Relaxed structures: Fm-3m CsF(100) on Cmcm KCuO2(010)

4 cells of CsF(100) on 3 of KCuO2(010), with [011] along [100]; the film is strained by +2.2% and −3.6% in the plane and +0.5% along its normal. The learned potential PET-MAD placed the film on the substrate, for up to three pairs of terminations. DFT then relaxed up to 6 Å on each side of the interface, with the rest of the substrate held and the rest of the film rigid, and the same atoms of each slab alone.

The interface (28 Cs, 24 Cu, 28 F, 24 K and 48 O atoms), relaxed in r2SCAN+rVV10:
152
Lattice="4.301 0 0 0 16.2189 0 0 0 56" pbc="T T F"
K 2.156 1.352 6.998
K 2.156 6.758 6.998
K 2.156 12.165 6.998
O 0.006 0.027 7.913
O 0.005 2.677 7.914
O 0.006 5.434 7.913
O 0.005 8.083 7.914
O 0.006 10.84 7.913
O 0.005 13.489 7.914
Cu 0.003 4.055 9.094
Cu 0.003 9.462 9.094
Cu 0.003 14.868 9.094
Cu 0.003 1.351 9.166
Cu 0.003 6.758 9.166
Cu 0.003 12.164 9.166
O 4.3 2.732 10.345
O 0.001 5.377 10.346
O 4.3 8.139 10.345
O 0.001 10.783 10.346
O 4.3 13.545 10.345
O 0.001 16.189 10.346
K 2.156 4.053 11.432
K 2.156 9.459 11.432
K 2.156 14.865 11.432
K 0 1.352 12.597
K 0 6.758 12.597
K 0 12.164 12.597
O 2.151 0.025 13.687
O 2.151 2.678 13.687
O 2.151 5.432 13.687
O 2.151 8.084 13.687
O 2.151 10.838 13.687
O 2.151 13.49 13.687
Cu 2.151 1.352 14.94
Cu 2.151 4.055 14.881
Cu 2.151 6.758 14.94
Cu 2.151 9.461 14.881
Cu 2.151 12.164 14.94
Cu 2.151 14.867 14.881
O 2.151 2.729 16.134
O 2.151 5.381 16.134
O 2.151 8.135 16.134
O 2.151 10.787 16.134
O 2.151 13.541 16.134
O 2.151 16.193 16.134
K 0 4.055 17.224
K 0 9.461 17.224
K 0 14.867 17.224
K 2.151 1.352 18.392
K 2.151 6.758 18.392
K 2.151 12.164 18.392
O 0 0.025 19.482
O 0 2.678 19.482
O 0 5.432 19.482
O 0 8.084 19.482
O 0 10.838 19.482
O 0 13.49 19.482
Cu 0 1.352 20.735
Cu 0 4.055 20.676
Cu 0 6.758 20.735
Cu 0 9.461 20.676
Cu 0 12.164 20.735
Cu 0 14.867 20.676
O 0 2.729 21.929
O 0 5.381 21.929
O 0 8.135 21.929
O 0 10.787 21.929
O 0 13.541 21.929
O 0 16.193 21.929
K 2.151 4.055 23.019
K 2.151 9.461 23.019
K 2.151 14.867 23.019
K 0.012 1.345 24.173
K 0.011 6.764 24.172
K 0.011 12.165 24.201
O 2.162 5.436 25.25
O 2.162 0.022 25.269
O 2.162 2.672 25.251
O 2.161 8.086 25.267
O 2.162 10.846 25.299
O 2.162 13.481 25.299
Cu 2.172 4.054 26.427
Cu 2.17 1.351 26.506
Cu 2.17 6.756 26.504
Cu 2.172 9.458 26.464
Cu 2.172 14.869 26.465
Cu 2.17 12.164 26.559
O 2.18 2.732 27.682
O 2.18 5.378 27.681
O 2.179 8.113 27.701
O 2.179 10.768 27.726
O 2.18 13.559 27.727
O 2.18 16.212 27.701
K 0.028 4.057 28.538
K 0.028 9.354 28.612
K 0.029 14.972 28.631
Cs 2.184 1.923 30.733
Cs 2.185 6.311 30.698
F 0.035 4.122 31.001
F 0.034 8.338 30.976
F 0.034 16.133 30.968
Cs 2.183 10.368 31.122
F 0.034 12.262 31.204
Cs 2.184 14.142 31.182
F 2.193 2.05 33.847
F 2.193 6.168 33.849
Cs 0.043 4.117 33.888
Cs 0.042 0.095 33.981
Cs 0.043 8.132 33.962
F 2.193 10.205 34.004
F 2.193 14.247 34.033
Cs 0.042 12.215 34.116
F 0.052 0.064 36.972
Cs 2.203 2.091 36.972
F 0.052 4.118 36.972
Cs 2.203 6.146 36.972
F 0.052 8.173 36.972
Cs 2.203 10.2 36.972
F 0.052 12.228 36.972
Cs 2.203 14.255 36.972
Cs 0.052 0.064 39.962
F 2.203 2.091 39.962
Cs 0.052 4.118 39.962
F 2.203 6.146 39.962
Cs 0.052 8.173 39.962
F 2.203 10.2 39.962
Cs 0.052 12.228 39.962
F 2.203 14.255 39.962
F 0.052 0.064 42.951
Cs 2.203 2.091 42.951
F 0.052 4.118 42.951
Cs 2.203 6.146 42.951
F 0.052 8.173 42.951
Cs 2.203 10.2 42.951
F 0.052 12.228 42.951
Cs 2.203 14.255 42.951
Cs 0.059 0.072 45.948
Cs 0.059 4.127 45.948
Cs 0.059 8.182 45.948
Cs 0.059 12.236 45.948
F 2.203 2.101 46.017
F 2.203 6.156 46.017
F 2.203 10.21 46.017
F 2.203 14.265 46.017
F 0.047 0.065 48.858
F 0.047 4.12 48.858
F 0.047 8.175 48.858
F 0.047 12.23 48.858
Cs 2.2 2.093 48.973
Cs 2.2 6.148 48.973
Cs 2.2 10.203 48.973
Cs 2.2 14.258 48.973

The strained slab of Fm-3m CsF(100) alone (28 Cs and 28 F atoms), relaxed in r2SCAN+rVV10:
56
Lattice="4.301 0 0 0 16.2189 0 0 0 32" pbc="T T F"
Cs 2.2 2.107 6.975
Cs 2.2 6.153 6.978
Cs 2.201 10.207 6.983
Cs 2.2 14.268 6.99
F 0.046 0.074 7.093
F 0.047 4.131 7.088
F 0.048 8.185 7.094
F 0.047 12.238 7.109
F 2.202 2.097 9.946
F 2.202 6.142 9.942
Cs 0.055 0.066 10.019
Cs 0.054 4.115 10.013
Cs 0.054 8.162 10.018
F 2.202 10.194 9.955
Cs 0.054 12.222 10.029
F 2.201 14.263 9.959
F 0.064 0.062 13.024
Cs 2.214 2.089 13.024
F 0.064 4.117 13.024
Cs 2.214 6.144 13.024
F 0.064 8.171 13.024
Cs 2.214 10.199 13.024
F 0.064 12.226 13.024
Cs 2.214 14.254 13.024
Cs 0.064 0.062 16.014
F 2.214 2.089 16.014
Cs 0.064 4.117 16.014
F 2.214 6.144 16.014
Cs 0.064 8.171 16.014
F 2.214 10.199 16.014
Cs 0.064 12.226 16.014
F 2.214 14.254 16.014
F 0.064 0.062 19.003
Cs 2.214 2.089 19.003
F 0.064 4.117 19.003
Cs 2.214 6.144 19.003
F 0.064 8.171 19.003
Cs 2.214 10.199 19.003
F 0.064 12.226 19.003
Cs 2.214 14.254 19.003
Cs 0.07 0.071 22
Cs 0.07 4.125 22
Cs 0.07 8.18 22
Cs 0.07 12.235 22
F 2.214 2.099 22.069
F 2.214 6.154 22.069
F 2.214 10.209 22.069
F 2.214 14.263 22.069
F 0.058 0.064 24.91
F 0.058 4.119 24.91
F 0.058 8.173 24.91
F 0.058 12.228 24.91
Cs 2.211 2.092 25.025
Cs 2.211 6.147 25.025
Cs 2.211 10.201 25.025
Cs 2.211 14.256 25.025
